Relaxed surfaces of PdSi (Pnma)

Miller indices refer to the conventional cell with roughly a = 5.6 Å, b = 3.4 Å, c = 6.2 Å. A slab's termination, or an adsorbate's site, needn't be the most stable one. Unless it was free, the lattice is the bulk crystal's, which may come from another functional.

A (011) slab with Pd2 beyond the crystal's formula (32 Pd and 30 Si atoms), relaxed in r2SCAN:
62
Lattice="5.5819 0 0 0 14.0722 0 0 0 25.2408" pbc="T T F"
Si 4.6 11.138 7.338
Si 3.739 0.701 7.462
Si 3.789 7.476 7.458
Pd 5.565 9.035 8.102
Pd 2.78 12.548 8.08
Pd 0.017 1.971 8.225
Pd 2.738 5.492 8.305
Pd 2.848 9.708 8.324
Pd 5.487 13.225 8.343
Pd 5.527 6.235 8.504
Pd 2.816 2.636 8.581
Si 0.99 11.129 8.936
Si 1.753 0.548 8.985
Si 0.882 4.089 8.988
Si 1.781 7.63 8.977
Si 4.601 2.745 10.205
Si 4.58 9.671 10.178
Si 3.785 13.215 10.17
Si 3.836 6.134 10.261
Pd 2.766 11.101 10.911
Pd 0.016 0.563 10.984
Pd 0.025 7.61 11.036
Pd 2.763 4.09 11.062
Pd 2.81 1.178 11.234
Pd 5.562 11.722 11.216
Pd 2.807 8.206 11.252
Pd 5.574 4.714 11.374
Si 1.794 13.157 12.012
Si 1.008 2.596 12.093
Si 1.813 6.145 12.132
Si 1.02 9.657 12.055
Si 4.574 1.055 13.148
Si 3.769 11.578 13.109
Si 3.788 4.567 13.229
Si 4.562 8.066 13.186
Pd 0.008 13.009 13.866
Pd 2.772 2.473 14.007
Pd 0.019 6.001 14.025
Pd 2.775 9.518 13.988
Pd 5.557 10.113 14.205
Pd 2.818 13.633 14.179
Pd 5.566 3.088 14.257
Pd 2.816 6.622 14.33
Si 0.981 0.906 15.036
Si 1.745 11.589 14.98
Si 1.797 4.509 15.071
Si 1.002 8.052 15.063
Si 3.829 3.103 16.255
Si 4.592 6.594 16.305
Si 3.801 10.093 16.264
Si 4.7 13.635 16.253
Pd 2.766 1.015 16.66
Pd 0.055 11.488 16.737
Pd 0.095 4.498 16.898
Pd 2.734 8.016 16.917
Pd 2.844 12.231 16.935
Pd 5.565 1.68 17.016
Pd 0.017 8.688 17.139
Pd 2.802 5.176 17.161
Si 1.843 2.95 17.778
Si 1.793 10.247 17.783
Si 0.982 6.585 17.903

A (011) slab with Si2 beyond the crystal's formula (32 Pd and 34 Si atoms), relaxed in r2SCAN:
66
Lattice="7.0361 0 0 0 11.1637 0 0 0 27.3779" pbc="T T F"
Si 4.146 4.297 7.679
Si 4.167 0.782 8.242
Si 4.141 6.547 8.347
Si 0.644 1.792 8.382
Si 0.623 7.356 8.401
Pd 5.541 2.755 8.998
Pd 5.55 8.349 9.153
Pd 2.046 11.152 9.19
Pd 2.758 2.748 9.343
Pd 2.001 5.551 9.251
Pd 6.245 0.043 9.42
Pd 2.73 8.28 9.413
Pd 6.225 5.589 9.456
Si 0.611 3.712 10.039
Si 0.625 9.336 10.018
Si 4.148 10.15 10.089
Si 4.128 4.578 10.21
Si 2.679 1.013 11.239
Si 6.171 1.783 11.202
Si 6.189 7.373 11.247
Si 2.68 6.608 11.28
Pd 0.593 5.547 12.006
Pd 0.585 11.146 12.032
Pd 4.064 2.821 12.055
Pd 4.09 8.415 12.062
Pd 4.711 0.029 12.349
Pd 1.189 8.367 12.34
Pd 1.165 2.772 12.362
Pd 4.73 5.61 12.374
Si 6.125 3.776 13.139
Si 6.14 9.381 13.135
Si 2.617 10.189 13.147
Si 2.611 4.577 13.187
Si 1.034 0.975 14.231
Si 4.547 1.782 14.243
Si 1.04 6.586 14.191
Si 4.562 7.388 14.239
Pd 2.462 2.797 15.038
Pd 5.957 5.554 15.004
Pd 2.486 8.392 15.016
Pd 5.977 11.135 15.029
Pd 3.067 0.018 15.346
Pd 6.598 2.749 15.316
Pd 6.623 8.343 15.323
Pd 3.058 5.617 15.372
Si 4.498 3.791 16.13
Si 0.971 4.556 16.098
Si 0.972 10.151 16.139
Si 4.516 9.38 16.175
Si 6.559 6.586 17.168
Si 6.54 1.013 17.289
Si 3.04 7.451 17.339
Si 3.026 1.828 17.36
Pd 4.462 5.575 17.922
Pd 0.921 2.884 17.965
Pd 0.893 8.415 18.035
Pd 4.442 11.121 17.958
Pd 1.65 5.612 18.127
Pd 1.605 0.012 18.188
Pd 5.137 2.815 18.225
Pd 5.147 8.409 18.38
Si 3.028 3.808 18.977
Si 6.547 4.617 19.031
Si 3.008 9.372 18.996
Si 6.521 10.382 19.136
Si 6.541 6.867 19.699

A (011) slab with Si2 beyond the crystal's formula (32 Pd and 34 Si atoms), relaxed in r2SCAN:
66
Lattice="5.5819 0 0 0 14.0722 0 0 0 27.3779" pbc="T T F"
Si 1.347 11.044 7.57
Si 3.782 0.615 8.367
Si 4.662 4.118 8.351
Si 3.806 7.631 8.353
Si 4.749 11.177 8.431
Pd 2.791 12.56 8.991
Pd 0.022 1.999 9.197
Pd 2.841 5.512 9.178
Pd 0.031 9.01 9.258
Pd 2.854 9.765 9.292
Pd 2.885 2.708 9.421
Pd 5.564 6.218 9.415
Pd 5.534 13.266 9.49
Si 1.843 0.601 10.038
Si 1.013 4.117 10.028
Si 1.873 7.628 10.044
Si 1.03 11.163 10.19
Si 3.825 6.193 11.242
Si 3.758 13.217 11.224
Si 4.586 2.66 11.259
Si 4.541 9.709 11.277
Pd 2.779 4.089 12.025
Pd 0.044 7.63 12.003
Pd 0.014 0.572 12.062
Pd 2.738 11.104 12.084
Pd 2.799 1.184 12.341
Pd 5.579 4.707 12.328
Pd 2.81 8.204 12.376
Pd 5.53 11.763 12.359
Si 1.002 2.619 13.138
Si 1.79 6.118 13.127
Si 0.973 9.654 13.175
Si 1.781 13.177 13.171
Si 4.58 1.032 14.24
Si 3.801 4.546 14.207
Si 4.609 8.07 14.203
Si 3.792 11.606 14.251
Pd 2.783 2.467 15.037
Pd 0.052 5.96 15.019
Pd 2.771 9.52 15.002
Pd 0.003 13.016 15.05
Pd 5.568 3.079 15.316
Pd 2.844 6.62 15.294
Pd 5.538 10.093 15.375
Pd 2.803 13.634 15.353
Si 0.996 0.991 16.118
Si 1.041 8.014 16.101
Si 1.757 11.53 16.136
Si 1.824 4.506 16.154
Si 4.552 6.56 17.188
Si 3.739 3.051 17.34
Si 3.709 10.095 17.334
Si 4.569 13.606 17.35
Pd 0.048 4.457 17.888
Pd 2.697 0.943 17.956
Pd 0.018 11.505 17.962
Pd 2.728 7.958 18.085
Pd 5.551 8.713 18.119
Pd 5.56 1.652 18.18
Pd 2.741 12.211 18.199
Pd 2.791 5.164 18.387
Si 0.833 6.546 18.947
Si 1.8 3.036 19.01
Si 1.776 10.093 19.025
Si 0.92 13.605 19.026
Si 4.235 6.68 19.808

A (011) slab (32 Pd and 32 Si atoms), relaxed in r2SCAN:
64
Lattice="7.0361 0 0 0 11.1637 0 0 0 27.3779" pbc="T T F"
Si 3.977 4.269 7.676
Si 4.163 6.505 8.368
Si 0.622 7.329 8.429
Si 4.12 0.923 8.517
Pd 5.496 2.851 9.125
Pd 5.546 8.319 9.148
Pd 1.991 5.489 9.224
Pd 2.045 11.108 9.273
Pd 2.709 8.217 9.393
Pd 2.751 2.773 9.46
Pd 6.247 5.591 9.501
Pd 6.127 0.027 9.556
Si 0.588 3.625 9.955
Si 0.594 9.328 10.056
Si 4.104 10.061 10.051
Si 4.138 4.607 10.226
Si 6.213 1.812 11.188
Si 2.647 1.03 11.251
Si 2.663 6.599 11.269
Si 6.193 7.375 11.265
Pd 0.594 5.548 12.029
Pd 0.579 11.141 12.019
Pd 4.086 2.817 12.074
Pd 4.078 8.41 12.058
Pd 4.692 0.022 12.284
Pd 1.19 2.771 12.338
Pd 4.728 5.61 12.392
Pd 1.173 8.366 12.382
Si 6.144 3.77 13.13
Si 6.118 9.403 13.145
Si 2.616 4.582 13.177
Si 2.618 10.195 13.152
Si 1.033 0.969 14.226
Si 4.569 1.76 14.233
Si 1.036 6.581 14.2
Si 4.544 7.394 14.248
Pd 2.478 2.798 14.996
Pd 5.959 5.554 14.986
Pd 2.461 8.392 15.04
Pd 5.995 11.141 15.094
Pd 6.609 2.754 15.32
Pd 3.057 5.616 15.349
Pd 6.601 8.347 15.304
Pd 3.072 0.023 15.359
Si 4.494 3.789 16.113
Si 0.988 4.564 16.109
Si 1.004 10.134 16.126
Si 4.475 9.352 16.19
Si 6.549 6.556 17.152
Si 6.583 1.103 17.327
Si 3.057 1.836 17.322
Si 3.063 7.539 17.423
Pd 4.56 11.137 17.821
Pd 4.44 5.573 17.877
Pd 0.9 8.39 17.918
Pd 0.942 2.947 17.985
Pd 1.606 0.056 18.104
Pd 5.141 2.845 18.23
Pd 1.66 5.674 18.154
Pd 5.192 8.313 18.253
Si 3.029 3.835 18.949
Si 6.567 10.241 18.86
Si 6.524 4.658 19.009
Si 6.71 6.894 19.702

A (011) slab with Pd2 beyond the crystal's formula (16 Pd and 14 Si atoms), relaxed in r2SCAN:
30
Lattice="5.5819 0 0 0 7.0361 0 0 0 25.2408" pbc="T T F"
Si 3.787 0.543 7.52
Pd 0.016 1.979 8.156
Pd 2.73 5.504 8.24
Pd 2.831 2.587 8.535
Pd 5.495 6.184 8.501
Si 1.732 0.549 8.966
Si 0.921 4.054 8.958
Si 4.615 2.699 10.159
Si 3.808 6.135 10.229
Pd 0.02 0.561 11.037
Pd 2.768 4.063 10.985
Pd 2.812 1.161 11.212
Pd 5.573 4.698 11.308
Si 1.024 2.6 12.068
Si 1.814 6.128 12.072
Si 4.558 1.051 13.173
Si 3.768 4.559 13.169
Pd 0.009 5.99 13.933
Pd 2.77 2.491 14.028
Pd 5.562 3.09 14.203
Pd 2.814 6.624 14.255
Si 1.774 4.552 15.012
Si 0.967 0.952 15.082
Si 3.85 3.103 16.274
Si 4.661 6.634 16.283
Pd 2.751 1.064 16.706
Pd 0.087 4.503 16.74
Pd 2.852 5.183 17.001
Pd 5.566 1.672 17.085
Si 1.794 3.108 17.721

A (011) slab with Si8 beyond the crystal's formula (12 Pd and 20 Si atoms), relaxed in r2SCAN:
32
Lattice="5.5819 0 0 0 7.0361 0 0 0 25.9559" pbc="T T F"
Si 2.725 2.485 7.477
Si 0.065 6.003 7.477
Si 1.884 0.339 8.009
Si 0.907 3.857 8.009
Si 4.69 2.566 8.81
Si 3.683 6.084 8.81
Pd 0.02 0.457 9.805
Pd 2.771 3.975 9.805
Pd 2.822 1.146 10.199
Pd 5.551 4.664 10.199
Si 0.952 2.536 10.954
Si 1.839 6.054 10.954
Si 4.57 1.006 11.988
Si 3.803 4.524 11.988
Pd 2.771 2.45 12.761
Pd 0.02 5.968 12.761
Pd 5.562 3.027 13.195
Pd 2.811 6.545 13.195
Si 1.012 0.953 13.968
Si 1.779 4.471 13.968
Si 3.743 2.94 15.002
Si 4.63 6.458 15.002
Pd 2.76 0.812 15.757
Pd 0.031 4.33 15.757
Pd 5.562 1.502 16.151
Pd 2.811 5.02 16.151
Si 1.899 2.911 17.146
Si 0.892 6.429 17.146
Si 3.698 1.62 17.947
Si 4.675 5.138 17.947
Si 5.516 2.992 18.479
Si 2.856 6.51 18.479

A (011) slab with Si4 beyond the crystal's formula (32 Pd and 36 Si atoms), relaxed in r2SCAN:
68
Lattice="8.9813 0 0 2.0431 8.7458 0 0 0 27.3779" pbc="T T F"
Si 4.381 8.327 7.373
Si 3.951 1.341 7.524
Si 8.328 1.893 8.309
Si 2.758 3.285 8.316
Si 4.934 6.232 8.319
Si 8.258 7.653 8.265
Pd 6.067 1.285 8.969
Pd 1.564 1.207 9.089
Pd 2.662 5.6 9.165
Pd 7.158 5.673 9.168
Pd 9.471 3.805 9.377
Pd 4.932 3.97 9.383
Pd 10.35 8.306 9.443
Pd 5.964 8.276 9.511
Si 7.169 3.359 10.061
Si 9.416 6.145 10.06
Si 3.626 7.676 10.079
Si 3.901 1.887 10.159
Si 7.193 0.897 11.18
Si 1.467 2.44 11.236
Si 3.747 5.212 11.262
Si 7.003 6.814 11.259
Pd 4.92 0.392 12.035
Pd 1.457 4.743 12.044
Pd 5.992 4.7 12.009
Pd 0.461 0.342 12.051
Pd 4.726 7.294 12.328
Pd 9.192 7.315 12.333
Pd 3.67 2.944 12.4
Pd 8.183 2.902 12.359
Si 5.922 2.388 13.143
Si 8.181 5.225 13.135
Si 2.652 0.837 13.193
Si 2.456 6.785 13.158
Si 9.173 1.417 14.243
Si 2.45 4.254 14.235
Si 5.72 5.805 14.185
Si 7.96 8.603 14.22
Pd 4.702 3.698 14.978
Pd 9.171 3.74 15.019
Pd 10.204 8.073 15.045
Pd 5.69 8.094 15.05
Pd 6.916 1.899 15.334
Pd 3.452 6.25 15.343
Pd 7.911 6.301 15.327
Pd 2.38 1.942 15.369
Si 4.626 1.43 16.116
Si 6.906 4.202 16.142
Si 3.413 8.574 16.119
Si 10.161 5.745 16.198
Si 4.471 4.755 17.219
Si 7.938 0.497 17.317
Si 1.204 3.283 17.317
Si 6.789 7.712 17.299
Pd 4.452 7.112 17.867
Pd 9.047 7.082 17.935
Pd 3.44 2.672 17.995
Pd 7.882 2.837 18.001
Pd 1.214 0.969 18.21
Pd 5.71 1.042 18.213
Pd 6.808 5.435 18.289
Pd 2.306 5.357 18.409
Si 3.438 0.41 19.059
Si 5.615 3.357 19.062
Si 9.026 4.749 19.069
Si 2.157 7.735 19.112
Si 4.422 5.301 19.854
Si 6.035 7.061 20.005

A (011) slab with Pd2 beyond the crystal's formula (30 Pd and 28 Si atoms), relaxed in r2SCAN:
58
Lattice="8.9813 0 0 2.0431 8.7458 0 0 0 25.2408" pbc="T T F"
Si 8.104 7.744 7.479
Si 4.735 6.083 7.552
Pd 7.045 5.612 8.148
Pd 5.851 1.235 8.294
Pd 2.514 5.647 8.263
Pd 5.811 8.126 8.406
Pd 4.772 3.873 8.488
Pd 10.189 8.242 8.575
Pd 9.249 3.8 8.669
Si 3.556 1.781 8.808
Si 7.014 3.249 8.897
Si 3.529 7.795 9.036
Si 9.286 6.1 9.054
Si 1.588 2.38 10.041
Si 7.176 0.93 10.215
Si 3.71 5.207 10.236
Si 6.956 6.81 10.218
Pd 0.469 0.352 10.953
Pd 4.892 0.352 11.025
Pd 1.467 4.717 11.03
Pd 5.972 4.695 10.988
Pd 3.676 2.934 11.32
Pd 8.199 2.902 11.264
Pd 4.689 7.27 11.278
Pd 9.162 7.296 11.29
Si 2.65 0.852 12.07
Si 5.928 2.407 12.052
Si 8.163 5.196 12.103
Si 2.435 6.777 12.081
Si 9.19 1.446 13.138
Si 2.445 4.235 13.188
Si 5.723 5.79 13.171
Si 7.98 8.611 13.16
Pd 4.697 3.708 13.921
Pd 9.154 3.74 13.977
Pd 5.727 8.118 13.963
Pd 10.235 8.092 13.951
Pd 6.906 1.925 14.211
Pd 3.481 6.29 14.216
Pd 2.4 1.947 14.253
Pd 7.903 6.29 14.288
Si 4.663 1.435 15.005
Si 10.177 5.713 15.026
Si 3.46 8.578 15.023
Si 6.785 4.262 15.2
Si 8.068 0.542 16.187
Si 6.886 7.593 16.205
Si 1.359 3.393 16.344
Si 4.816 4.861 16.433
Pd 8.105 2.842 16.572
Pd 9.208 7.146 16.666
Pd 3.601 2.769 16.753
Pd 4.605 7.262 16.835
Pd 2.521 5.407 16.947
Pd 5.858 0.995 16.978
Pd 1.327 1.03 17.093
Si 3.637 0.559 17.689
Si 2.312 7.644 17.762

A (011) slab with Pd4 beyond the crystal's formula (32 Pd and 28 Si atoms), relaxed in r2SCAN:
60
Lattice="8.9813 0 0 2.0431 8.7458 0 0 0 25.2408" pbc="T T F"
Si 4.797 6.071 7.502
Si 8.148 7.737 7.489
Pd 7.095 5.6 8.129
Pd 1.522 1.175 8.245
Pd 5.93 1.247 8.227
Pd 2.559 5.604 8.213
Pd 5.878 8.126 8.374
Pd 4.872 3.898 8.492
Pd 10.23 8.234 8.549
Pd 9.337 3.787 8.608
Si 3.688 1.852 8.746
Si 7.115 3.233 8.86
Si 9.324 6.083 9.047
Si 3.556 7.685 9.009
Si 7.194 0.921 10.189
Si 1.501 2.436 10.189
Si 3.722 5.214 10.221
Si 6.959 6.801 10.197
Pd 0.451 0.335 11.009
Pd 4.897 0.353 10.981
Pd 5.968 4.705 11.018
Pd 1.467 4.738 11.061
Pd 3.677 2.922 11.255
Pd 8.191 2.906 11.283
Pd 4.692 7.276 11.253
Pd 9.172 7.307 11.263
Si 5.909 2.397 12.032
Si 2.673 0.842 12.065
Si 8.165 5.213 12.075
Si 2.445 6.786 12.107
Si 7.97 8.602 13.134
Si 9.189 1.429 13.165
Si 2.463 4.245 13.209
Si 5.699 5.8 13.176
Pd 4.696 3.72 13.985
Pd 9.162 3.736 13.958
Pd 5.723 8.112 13.988
Pd 10.224 8.081 13.978
Pd 2.404 1.938 14.223
Pd 6.905 1.904 14.18
Pd 7.922 6.307 14.232
Pd 3.476 6.289 14.26
Si 4.65 1.428 15.02
Si 3.456 8.587 15.043
Si 6.872 4.206 15.051
Si 10.16 5.721 15.052
Si 8.03 0.559 16.194
Si 6.86 7.703 16.232
Si 1.257 3.409 16.38
Si 4.684 4.79 16.495
Pd 8.017 2.855 16.632
Pd 3.501 2.744 16.749
Pd 9.167 7.154 16.692
Pd 4.538 7.262 16.867
Pd 5.813 1.038 17.027
Pd 2.442 5.395 17.014
Pd 6.85 5.467 16.995
Pd 1.278 1.042 17.112
Si 3.576 0.572 17.739
Si 2.268 7.651 17.751

A (011) slab with Si4 beyond the crystal's formula (30 Pd and 34 Si atoms), relaxed in r2SCAN:
64
Lattice="5.5819 0 0 0 14.0722 0 0 0 25.2408" pbc="T T F"
Si 3.7 0.703 7.131
Si 3.711 7.621 7.317
Si 4.649 11.199 7.308
Si 4.511 3.884 7.535
Si 0.187 1.891 8.033
Pd 2.748 5.49 8.118
Pd 5.561 9.043 8.116
Pd 2.849 12.573 8.126
Pd 5.475 6.214 8.312
Pd 2.614 2.645 8.384
Pd 2.851 9.743 8.358
Pd 5.57 13.359 8.374
Si 1.772 7.624 8.937
Si 0.986 11.188 8.94
Si 1.944 0.499 9.127
Si 0.899 4.172 9.074
Si 4.555 2.654 10.076
Si 3.779 6.183 10.184
Si 4.573 9.7 10.182
Si 3.866 13.195 10.201
Pd 0.065 0.555 11.003
Pd 2.752 4.074 10.998
Pd 0.014 7.597 10.979
Pd 2.77 11.132 10.964
Pd 2.797 8.224 11.243
Pd 2.829 1.182 11.311
Pd 5.552 4.69 11.31
Pd 0 11.718 11.287
Si 0.981 2.595 12.074
Si 1.791 6.136 12.077
Si 1.016 9.641 12.093
Si 1.812 13.155 12.082
Si 4.565 8.082 13.148
Si 4.601 1.056 13.167
Si 3.77 4.568 13.159
Si 3.791 11.587 13.164
Pd 2.753 2.469 13.93
Pd 0.03 13.033 13.931
Pd 0 6.006 13.954
Pd 2.784 9.499 13.998
Pd 5.517 3.096 14.237
Pd 2.829 13.649 14.243
Pd 2.812 6.592 14.277
Pd 5.568 10.126 14.262
Si 1.716 4.528 15.04
Si 1.009 8.023 15.059
Si 1.802 11.54 15.057
Si 1.027 0.997 15.165
Si 3.638 3.152 16.114
Si 4.683 13.552 16.167
Si 4.596 6.536 16.301
Si 3.81 10.1 16.303
Pd 2.968 1.006 16.857
Pd 0.012 4.365 16.867
Pd 2.731 7.98 16.883
Pd 0.107 11.509 16.928
Pd 2.733 5.15 17.115
Pd 0.02 8.68 17.125
Pd 2.833 12.233 17.123
Si 5.395 1.76 17.208
Si 1.071 13.839 17.706
Si 0.933 6.524 17.933
Si 1.871 10.102 17.924
Si 1.882 2.948 18.109
